Relaxed structures from a DFT study of Al on Si's site at the C core of the Lomer edge dislocation in SiC (F-43m)

They can include metastable forms and reference structures, such as a clean host or a free molecule. Learned potentials proposed many of the starting structures, and made any amorphous part.

The defect in the perfect supercell (AlC288Si287, charge -1), relaxed in r2SCAN:
576
Lattice="16.0065 -15.0911 0 16.0065 15.0911 0 0 0 12.3218" pbc="T T T"
C 16.007 -13.205 0
Si 17.784 -12.577 0
C 12.449 -10.687 0
C 17.783 -10.691 0
Si 14.227 -10.061 0
Si 19.562 -10.061 0
C 8.892 -8.173 0
C 14.227 -8.174 0
C 19.559 -8.177 0.001
Si 10.671 -7.545 0
Si 16.006 -7.546 0
C 10.671 -5.658 0
C 16.004 -5.66 0
C 21.324 -5.66 0.009
Si 7.114 -5.03 0
Si 12.449 -5.03 0
Si 17.784 -5.032 0.001
C 7.114 -3.144 0
C 12.449 -3.144 0
C 17.784 -3.145 0
C 23.12 -3.144 0
C 28.456 -3.145 -0.001
Si 3.556 -2.515 0
Si 8.893 -2.514 0
Si 14.229 -2.516 0
Si 19.566 -2.517 0
C 3.557 -0.629 0
C 8.893 -0.629 0
C 14.229 -0.63 0
C 19.564 -0.629 0
C 24.893 -0.612 0.009
C 30.236 -0.628 0
Si 5.335 0.001 0
Si 10.671 0.001 0
Si 16.008 0 0
Si 21.345 -0.002 0
C 5.335 1.885 0
C 10.672 1.885 0
C 16.007 1.885 0
C 21.342 1.887 0
C 26.677 1.892 0.001
Si 7.115 2.517 0
Si 12.45 2.516 0
Si 17.786 2.515 0
Si 23.121 2.517 0.001
Si 28.456 2.516 0
C 7.114 4.4 0
C 12.451 4.399 0
C 17.786 4.401 0
C 23.12 4.404 0
Si 8.894 5.037 -0.001
Si 14.227 5.032 0
Si 19.564 5.03 0
Si 24.899 5.031 0
C 8.893 6.917 -0.001
C 14.23 6.916 0
C 19.564 6.917 0
Si 16.005 7.546 0
Si 21.342 7.546 0
Si 10.678 7.556 0.01
C 16.009 9.432 0
C 21.343 9.433 0
Si 12.442 10.05 0.01
Si 17.784 10.06 0
C 17.786 11.947 0
Si 14.222 12.572 -0.001
Si 16.005 15.09 0
C 10.714 9.401 0.07
Si 15.116 -12.577 1.54
C 15.116 -10.69 1.54
C 20.452 -10.69 1.54
Si 11.559 -10.06 1.54
Si 16.895 -10.061 1.54
C 11.559 -8.173 1.54
C 16.893 -8.175 1.541
C 22.23 -8.175 1.54
Si 8.003 -7.545 1.54
Si 13.338 -7.546 1.54
Si 18.673 -7.545 1.54
C 8.004 -5.658 1.54
C 13.337 -5.659 1.54
C 18.667 -5.66 1.543
C 24.01 -5.659 1.539
Si 9.782 -5.03 1.54
Si 15.117 -5.031 1.54
Si 20.448 -5.032 1.542
Si 25.802 -5.04 1.536
C 4.447 -3.144 1.54
C 9.782 -3.144 1.54
C 15.117 -3.145 1.54
C 20.451 -3.144 1.541
C 25.788 -3.144 1.539
Si 6.225 -2.514 1.54
Si 11.561 -2.515 1.54
Si 16.897 -2.516 1.54
Si 22.236 -2.518 1.536
Si 27.564 -2.52 1.536
C 0.89 -0.629 1.54
C 6.225 -0.629 1.54
C 11.561 -0.63 1.54
C 16.896 -0.63 1.54
C 22.23 -0.628 1.541
C 27.566 -0.628 1.54
Si 2.667 0 1.54
Si 8.004 0.001 1.54
Si 13.34 0 1.54
Si 18.676 -0.001 1.54
Si 24.009 0.005 1.542
Si 29.343 -0.002 1.539
C 2.668 1.886 1.54
C 8.004 1.885 1.54
C 13.34 1.884 1.54
C 18.674 1.886 1.54
C 24.007 1.893 1.543
C 29.345 1.887 1.54
Si 4.447 2.516 1.54
Si 9.782 2.517 1.54
Si 15.118 2.515 1.54
Si 20.453 2.515 1.54
Si 25.787 2.516 1.54
C 9.783 4.399 1.54
C 15.119 4.4 1.54
C 20.453 4.402 1.54
C 25.788 4.404 1.541
Si 6.226 5.033 1.539
Si 11.564 5.027 1.544
Si 16.896 5.03 1.54
Si 22.231 5.031 1.54
C 11.567 6.9 1.548
C 16.898 6.916 1.54
C 22.232 6.918 1.54
Si 8.007 7.55 1.536
Si 13.339 7.545 1.543
Si 18.674 7.546 1.54
C 13.356 9.431 1.548
C 18.677 9.432 1.54
Si 15.121 10.059 1.544
Si 20.453 10.061 1.54
C 15.12 11.947 1.54
Si 16.894 12.575 1.54
C 16.006 -13.205 3.08
Si 17.785 -12.576 3.08
C 12.449 -10.689 3.081
C 17.784 -10.69 3.081
Si 14.227 -10.062 3.08
Si 19.564 -10.06 3.08
C 8.892 -8.173 3.081
C 14.226 -8.175 3.081
C 19.562 -8.174 3.081
Si 10.67 -7.545 3.081
Si 16.006 -7.546 3.081
Si 21.344 -7.544 3.079
C 10.67 -5.659 3.08
C 16.003 -5.66 3.081
C 21.34 -5.659 3.081
Si 7.114 -5.029 3.08
Si 12.449 -5.03 3.08
Si 17.783 -5.031 3.082
Si 23.125 -5.032 3.076
C 7.115 -3.143 3.08
C 12.449 -3.145 3.08
C 17.784 -3.144 3.081
C 23.12 -3.144 3.08
C 28.457 -3.145 3.08
Si 3.557 -2.515 3.08
Si 8.893 -2.514 3.08
Si 14.229 -2.516 3.08
Si 19.565 -2.516 3.08
Si 24.901 -2.519 3.076
C 3.558 -0.628 3.081
C 8.893 -0.629 3.081
C 14.229 -0.631 3.08
C 19.563 -0.628 3.081
C 24.898 -0.627 3.081
C 30.235 -0.629 3.08
Si -0.002 -0.001 3.08
Si 5.336 0.001 3.08
Si 10.672 0 3.081
Si 16.007 -0.001 3.08
Si 21.343 -0.001 3.08
Si 26.676 -0.003 3.079
C 5.336 1.887 3.08
C 10.672 1.885 3.081
C 16.007 1.885 3.08
C 21.341 1.887 3.081
C 26.677 1.887 3.081
Si 7.115 2.517 3.08
Si 12.452 2.513 3.081
Si 17.786 2.515 3.08
Si 23.12 2.517 3.081
Si 28.455 2.514 3.08
C 7.115 4.402 3.08
C 12.453 4.394 3.083
C 17.786 4.401 3.08
C 23.119 4.405 3.081
Si 8.895 5.033 3.08
Si 14.229 5.029 3.081
Si 19.564 5.03 3.08
Si 24.898 5.031 3.081
C 8.894 6.916 3.08
C 14.233 6.913 3.082
C 19.565 6.917 3.08
Si 10.675 7.546 3.08
Si 16.008 7.545 3.081
Si 21.342 7.547 3.08
C 10.672 9.431 3.092
C 16.015 9.431 3.083
C 21.344 9.433 3.08
Si 12.45 10.057 3.08
Si 17.788 10.06 3.081
C 17.787 11.947 3.081
Si 14.226 12.573 3.08
Si 15.116 -12.577 4.621
C 15.117 -10.69 4.621
C 20.453 -10.689 4.621
Si 11.559 -10.061 4.621
Si 16.895 -10.061 4.621
C 11.559 -8.174 4.621
C 16.895 -8.175 4.621
C 22.231 -8.174 4.621
Si 8.003 -7.545 4.621
Si 13.338 -7.546 4.621
Si 18.675 -7.545 4.621
C 8.003 -5.658 4.621
C 13.336 -5.659 4.621
C 18.672 -5.659 4.621
C 24.009 -5.658 4.621
Si 9.781 -5.03 4.621
Si 15.115 -5.031 4.621
Si 20.455 -5.031 4.621
Si 25.792 -5.033 4.621
C 4.448 -3.143 4.621
C 9.782 -3.144 4.621
C 15.116 -3.145 4.621
C 20.452 -3.144 4.621
C 25.787 -3.143 4.62
Si 6.225 -2.514 4.621
Si 11.56 -2.515 4.621
Si 16.896 -2.516 4.621
Si 22.234 -2.517 4.621
Si 27.566 -2.519 4.621
C 0.89 -0.629 4.621
C 6.226 -0.628 4.621
C 11.561 -0.63 4.621
C 16.895 -0.629 4.621
C 22.23 -0.628 4.621
C 27.566 -0.629 4.621
Si 2.667 0 4.621
Si 8.004 0.001 4.621
Si 13.34 -0.002 4.621
Si 18.675 -0.001 4.621
Si 24.011 -0.002 4.621
Si 29.344 -0.003 4.621
C 2.668 1.886 4.621
C 8.004 1.886 4.621
C 13.341 1.881 4.621
C 18.674 1.886 4.621
C 24.008 1.888 4.621
C 29.345 1.886 4.621
Si 4.447 2.516 4.621
Si 9.783 2.517 4.621
Si 15.118 2.514 4.621
Si 20.453 2.515 4.621
Si 25.787 2.514 4.621
C 9.783 4.4 4.621
C 15.12 4.398 4.621
C 20.453 4.403 4.621
C 25.787 4.403 4.621
Si 6.226 5.033 4.621
Si 11.563 5.029 4.621
Si 16.897 5.03 4.621
Si 22.23 5.032 4.621
C 11.564 6.912 4.621
C 16.9 6.915 4.621
C 22.231 6.919 4.621
Si 8.006 7.548 4.621
Si 13.341 7.544 4.621
Si 18.676 7.546 4.621
C 13.344 9.43 4.621
C 18.68 9.432 4.621
Si 15.119 10.059 4.621
Si 20.455 10.061 4.621
C 15.119 11.946 4.621
Si 16.895 12.575 4.621
C 10.672 9.431 6.149
C 16.006 -13.205 6.161
Si 17.785 -12.576 6.161
C 12.449 -10.689 6.161
C 17.784 -10.69 6.161
Si 14.227 -10.062 6.161
Si 19.564 -10.06 6.161
C 8.892 -8.173 6.161
C 14.226 -8.175 6.161
C 19.562 -8.174 6.161
Si 10.67 -7.545 6.161
Si 16.006 -7.546 6.161
Si 21.344 -7.544 6.162
C 10.67 -5.659 6.161
C 16.003 -5.659 6.16
C 21.34 -5.659 6.16
Si 7.114 -5.029 6.161
Si 12.449 -5.03 6.161
Si 17.783 -5.031 6.16
Si 23.124 -5.032 6.165
C 7.115 -3.143 6.161
C 12.449 -3.145 6.161
C 17.784 -3.144 6.16
C 23.12 -3.144 6.161
C 28.457 -3.145 6.161
Si 3.557 -2.515 6.161
Si 8.893 -2.514 6.161
Si 14.229 -2.516 6.161
Si 19.565 -2.516 6.161
Si 24.901 -2.519 6.165
C 3.558 -0.628 6.161
C 8.893 -0.629 6.161
C 14.228 -0.631 6.161
C 19.563 -0.629 6.16
C 24.898 -0.627 6.16
C 30.235 -0.629 6.161
Si -0.002 -0.001 6.161
Si 5.336 0.001 6.161
Si 10.672 0 6.161
Si 16.007 -0.001 6.161
Si 21.343 -0.001 6.161
Si 26.676 -0.003 6.162
C 5.336 1.887 6.161
C 10.672 1.885 6.161
C 16.007 1.885 6.161
C 21.341 1.887 6.16
C 26.677 1.887 6.161
Si 7.115 2.517 6.161
Si 12.452 2.513 6.16
Si 17.786 2.515 6.161
Si 23.12 2.517 6.16
Si 28.455 2.514 6.161
C 7.115 4.402 6.161
C 12.453 4.394 6.159
C 17.786 4.401 6.161
C 23.119 4.405 6.16
Si 8.895 5.033 6.162
Si 14.229 5.029 6.16
Si 19.564 5.03 6.161
Si 24.898 5.031 6.161
C 8.894 6.916 6.161
C 14.233 6.913 6.159
C 19.565 6.917 6.161
Si 10.675 7.546 6.161
Si 16.008 7.545 6.16
Si 21.342 7.547 6.161
C 16.015 9.431 6.159
C 21.344 9.433 6.161
Si 12.451 10.056 6.161
Si 17.788 10.06 6.16
C 17.787 11.947 6.161
Si 14.226 12.573 6.162
Si 15.116 -12.577 7.702
C 15.116 -10.69 7.701
C 20.452 -10.69 7.701
Si 11.559 -10.06 7.701
Si 16.895 -10.061 7.701
C 11.559 -8.173 7.701
C 16.893 -8.175 7.701
C 22.23 -8.175 7.701
Si 8.003 -7.545 7.701
Si 13.338 -7.546 7.701
Si 18.673 -7.545 7.701
C 8.004 -5.658 7.701
C 13.337 -5.659 7.701
C 18.667 -5.66 7.698
C 24.01 -5.659 7.702
Si 9.782 -5.03 7.701
Si 15.117 -5.031 7.701
Si 20.448 -5.032 7.7
Si 25.802 -5.04 7.704
C 4.447 -3.144 7.701
C 9.782 -3.144 7.701
C 15.117 -3.145 7.701
C 20.451 -3.144 7.7
C 25.788 -3.144 7.702
Si 6.225 -2.514 7.701
Si 11.561 -2.515 7.701
Si 16.897 -2.516 7.701
Si 22.236 -2.518 7.705
Si 27.564 -2.52 7.705
C 0.89 -0.629 7.701
C 6.225 -0.629 7.701
C 11.561 -0.63 7.701
C 16.896 -0.63 7.701
C 22.23 -0.628 7.7
C 27.566 -0.628 7.702
Si 2.667 0 7.701
Si 8.004 0.001 7.701
Si 13.34 0 7.702
Si 18.676 -0.001 7.702
Si 24.009 0.005 7.7
Si 29.343 -0.002 7.702
C 2.668 1.886 7.701
C 8.004 1.885 7.701
C 13.34 1.884 7.702
C 18.674 1.886 7.701
C 24.007 1.893 7.698
C 29.345 1.887 7.701
Si 4.447 2.516 7.702
Si 9.782 2.517 7.701
Si 15.118 2.515 7.702
Si 20.453 2.515 7.701
Si 25.787 2.516 7.701
C 9.783 4.399 7.701
C 15.119 4.4 7.702
C 20.453 4.402 7.701
C 25.788 4.404 7.701
Si 6.226 5.033 7.702
Si 11.564 5.027 7.698
Si 16.896 5.03 7.702
Si 22.231 5.031 7.701
C 11.567 6.901 7.693
C 16.898 6.916 7.702
C 22.232 6.918 7.701
Si 8.007 7.55 7.705
Si 13.339 7.545 7.699
Si 18.674 7.546 7.702
C 13.356 9.431 7.693
C 18.677 9.432 7.702
Si 15.121 10.059 7.698
Si 20.453 10.061 7.702
C 15.12 11.947 7.701
Si 16.894 12.575 7.701
C 16.007 -13.205 9.241
Si 17.784 -12.577 9.242
C 12.449 -10.687 9.241
C 17.783 -10.691 9.241
Si 14.227 -10.061 9.241
Si 19.562 -10.061 9.242
C 8.892 -8.173 9.241
C 14.227 -8.174 9.241
C 19.559 -8.176 9.241
Si 10.671 -7.545 9.242
Si 16.006 -7.546 9.241
Si 21.34 -7.545 9.243
C 10.671 -5.658 9.242
C 16.004 -5.66 9.241
C 21.324 -5.66 9.232
Si 7.114 -5.03 9.242
Si 12.449 -5.03 9.241
Si 17.784 -5.032 9.241
C 7.114 -3.144 9.242
C 12.449 -3.144 9.242
C 17.784 -3.145 9.241
C 23.12 -3.144 9.241
C 28.456 -3.145 9.242
Si 3.556 -2.515 9.242
Si 8.893 -2.514 9.242
Si 14.229 -2.516 9.242
Si 19.566 -2.517 9.242
C 3.557 -0.629 9.241
C 8.893 -0.629 9.241
C 14.229 -0.63 9.242
C 19.564 -0.629 9.241
C 24.893 -0.612 9.232
C 30.236 -0.628 9.241
Si 5.335 0.001 9.241
Si 10.671 0.001 9.242
Si 16.008 -0.001 9.242
Si 21.345 -0.002 9.242
Si 26.676 0.002 9.243
C 5.336 1.885 9.241
C 10.672 1.885 9.242
C 16.007 1.885 9.242
C 21.342 1.887 9.241
C 26.677 1.892 9.241
Si 7.115 2.517 9.241
Si 12.45 2.516 9.242
Si 17.786 2.515 9.242
Si 23.121 2.517 9.241
Si 28.455 2.516 9.242
C 7.114 4.4 9.241
C 12.451 4.399 9.241
C 17.786 4.401 9.242
C 23.12 4.404 9.241
Si 8.894 5.037 9.242
Si 14.227 5.032 9.241
Si 19.564 5.03 9.242
Si 24.899 5.031 9.241
C 8.893 6.917 9.242
C 14.23 6.916 9.241
C 19.564 6.917 9.242
Si 16.005 7.546 9.241
Si 21.342 7.546 9.242
Si 10.678 7.556 9.231
C 10.713 9.402 9.17
C 16.01 9.432 9.242
C 21.343 9.433 9.242
Si 12.442 10.05 9.231
Si 17.784 10.06 9.242
C 17.786 11.947 9.242
Si 14.222 12.572 9.242
Si 16.005 15.09 9.241
Si 23.115 -5.04 9.253
Si 24.906 -2.507 9.253
Si 15.118 -12.574 10.782
C 15.117 -10.688 10.782
C 20.448 -10.696 10.782
Si 11.56 -10.06 10.782
Si 16.895 -10.06 10.782
C 11.56 -8.173 10.782
C 16.893 -8.175 10.782
C 22.219 -8.19 10.782
Si 8.003 -7.545 10.782
Si 13.338 -7.545 10.782
Si 18.673 -7.546 10.782
Si 23.997 -7.535 10.781
C 8.004 -5.658 10.782
C 13.338 -5.659 10.782
C 18.669 -5.66 10.782
C 23.924 -5.689 10.781
Si 9.782 -5.03 10.782
Si 15.117 -5.031 10.782
Si 20.452 -5.033 10.782
Al 25.788 -5.03 10.782
C 4.447 -3.144 10.782
C 9.782 -3.144 10.782
C 15.117 -3.145 10.782
C 20.452 -3.144 10.782
C 25.788 -3.054 10.781
Si 6.224 -2.514 10.782
Si 11.561 -2.515 10.782
Si 16.897 -2.516 10.782
Si 22.237 -2.519 10.781
Si 27.552 -2.507 10.781
C 0.889 -0.63 10.782
C 6.225 -0.629 10.782
C 11.561 -0.63 10.782
C 16.896 -0.63 10.782
C 22.231 -0.628 10.782
C 27.577 -0.613 10.782
Si 2.666 -0.001 10.782
Si 8.003 0.001 10.782
Si 13.34 0 10.782
Si 18.676 -0.001 10.782
Si 24.012 0.002 10.781
Si 29.346 0.004 10.782
C 2.666 1.884 10.782
C 8.004 1.886 10.782
C 13.34 1.884 10.782
C 18.675 1.886 10.782
C 24.008 1.892 10.782
C 29.349 1.892 10.782
Si 4.444 2.513 10.782
Si 9.782 2.518 10.782
Si 15.117 2.516 10.782
Si 20.454 2.515 10.782
Si 25.788 2.516 10.782
C 9.782 4.401 10.782
C 15.118 4.401 10.782
C 20.453 4.402 10.782
C 25.788 4.405 10.782
Si 6.221 5.028 10.782
Si 11.56 5.037 10.781
Si 16.895 5.031 10.782
Si 22.231 5.031 10.782
C 11.561 6.916 10.781
C 16.897 6.916 10.782
C 22.232 6.918 10.782
Si 13.334 7.549 10.781
Si 18.674 7.546 10.782
C 13.34 9.431 10.781
C 18.676 9.432 10.782
Si 15.111 10.059 10.781
Si 20.453 10.061 10.782
C 15.118 11.947 10.782
Si 16.892 12.574 10.782
Si 21.34 -7.545 12.32
Si 23.115 -5.04 12.31
Si 24.906 -2.507 12.31
Si 26.676 0.002 12.32
